Relaxed surfaces of PdAsSe (P213)

Miller indices refer to the conventional cell with roughly a = 6.1 Å. A slab's termination, or an adsorbate's site, needn't be the most stable one. Unless it was free, the lattice is the bulk crystal's, which may come from another functional.

A (100) slab with OH added as an adsorbate (As8HOPd8Se8), relaxed in RPBE with the first 12 atoms held:
26
Lattice="6.2364 0 0 0 6.2364 0 0 0 25.0721" pbc="T T F"
Se 0.74 2.275 5.867
As 3.742 3.861 5.923
Pd 4.542 1.633 6.732
Pd 1.509 4.626 6.686
As 2.188 0.847 7.219
Se 5.283 5.343 7.154
As 5.506 2.284 9.021
Se 2.395 3.93 9.056
Pd 1.622 1.513 9.692
Pd 4.839 4.614 9.802
Se 4.094 0.848 10.444
As 0.959 5.378 10.428
Se 0.972 2.259 12.141
As 4.077 3.961 12.135
Pd 1.72 4.736 12.779
Pd 4.733 1.593 12.889
Se 5.508 5.407 13.481
As 2.394 0.822 13.553
As 5.281 2.228 15.393
Se 2.195 3.894 15.421
Pd 1.433 1.464 15.893
Pd 4.544 4.613 15.992
As 0.56 5.462 16.557
Se 3.827 0.77 16.755
O 0.872 5.166 18.33
H 1.71 5.583 18.601
